Relaxed surfaces of Sc3N2S (P-3m1)

Miller indices refer to the conventional cell with roughly a = 3.3 Å, c = 8.4 Å. A slab's termination, or an adsorbate's site, needn't be the most stable one. Unless it was free, the lattice is the bulk crystal's, which may come from another functional.

A (10-12) slab (10 N, 5 S and 15 Sc atoms), relaxed in r2SCAN+rVV10:
30
Lattice="3.2985 0 0 0 10.1636 0 0 0 24.7537" pbc="T T F"
S 0 3.535 7.299
Sc 1.649 1.45 7.552
N 0 0.035 7.701
N 0 6.954 7.828
Sc 1.649 5.517 7.86
Sc 1.649 8.512 7.859
Sc 0 10.058 9.899
S 1.649 1.907 9.959
N 1.649 5.316 10.021
N 1.649 8.57 10.013
Sc 0 3.877 10.149
Sc 0 6.948 10.085
Sc 1.649 8.429 12.235
S 0 0.265 12.377
N 0 3.732 12.375
Sc 1.649 5.347 12.377
N 0 6.961 12.379
Sc 1.649 2.264 12.519
Sc 0 6.816 14.604
N 1.649 2.123 14.741
Sc 0 3.745 14.669
N 1.649 5.377 14.732
S 1.649 8.786 14.795
Sc 0 0.635 14.854
Sc 1.649 2.181 16.895
N 0 3.739 16.926
Sc 1.649 5.176 16.894
N 0 0.495 17.053
Sc 1.649 9.243 17.202
S 0 7.158 17.455

A (10-13) slab (24 N, 12 S and 36 Sc atoms), relaxed in r2SCAN+rVV10:
72
Lattice="6.597 0 0 1.6492 12.0041 0 0 0 26.9019" pbc="T T F"
S 6.597 3.349 7.171
Sc 1.571 4.995 8.105
Sc 5.025 4.993 8.108
N 3.299 6.34 8.287
N 6.596 6.389 8.392
Sc 1.658 7.88 8.673
Sc 4.938 7.878 8.672
N 6.598 9.526 8.844
N 3.297 9.521 8.851
Sc 1.648 10.948 8.967
Sc 4.948 10.938 8.977
S 1.671 0.959 9.177
S 4.926 0.958 9.183
Sc 6.597 2.827 9.882
Sc 3.298 2.793 10.042
N 1.648 4.274 10.161
N 4.949 4.271 10.16
Sc 3.295 5.855 10.523
Sc 6.6 5.879 10.568
N 1.656 7.477 10.79
N 4.941 7.477 10.791
Sc 3.296 8.954 10.968
Sc 6.6 8.957 10.965
S 1.648 10.909 11.416
S 4.949 10.903 11.424
Sc 1.635 0.805 11.96
Sc 4.962 0.81 11.967
N 3.298 2.259 12.116
N 6.598 2.254 12.113
Sc 1.634 3.84 12.463
Sc 4.962 3.841 12.462
N 3.3 5.42 12.772
N 6.595 5.419 12.785
Sc 1.652 6.892 12.933
Sc 4.944 6.89 12.926
S 6.596 8.828 13.449
S 3.3 8.831 13.453
Sc 1.646 10.767 13.969
Sc 4.951 10.769 13.976
N 1.651 0.236 14.117
N 4.946 0.235 14.13
Sc 3.284 1.814 14.44
Sc 6.612 1.814 14.439
N 1.649 3.401 14.789
N 4.949 3.396 14.786
Sc 3.284 4.845 14.935
Sc 6.611 4.849 14.942
S 1.65 6.75 15.485
S 4.947 6.756 15.478
Sc 3.296 8.702 15.937
Sc 6.599 8.705 15.934
N 1.643 10.182 16.112
N 4.954 10.182 16.111
Sc 3.296 11.779 16.334
Sc 6.6 11.804 16.379
N 3.297 1.383 16.742
N 6.598 1.381 16.741
Sc 4.948 2.862 16.86
Sc 1.649 2.828 17.02
S 3.32 4.696 17.719
S 6.575 4.695 17.725
Sc 1.65 6.711 17.935
Sc 4.947 6.721 17.925
N 3.297 8.133 18.058
N 6.598 8.138 18.051
Sc 1.64 9.779 18.229
Sc 4.957 9.781 18.229
N 3.299 11.27 18.51
N 6.597 11.319 18.615
Sc 3.221 0.661 18.794
Sc 6.675 0.659 18.797
S 1.649 2.306 19.73
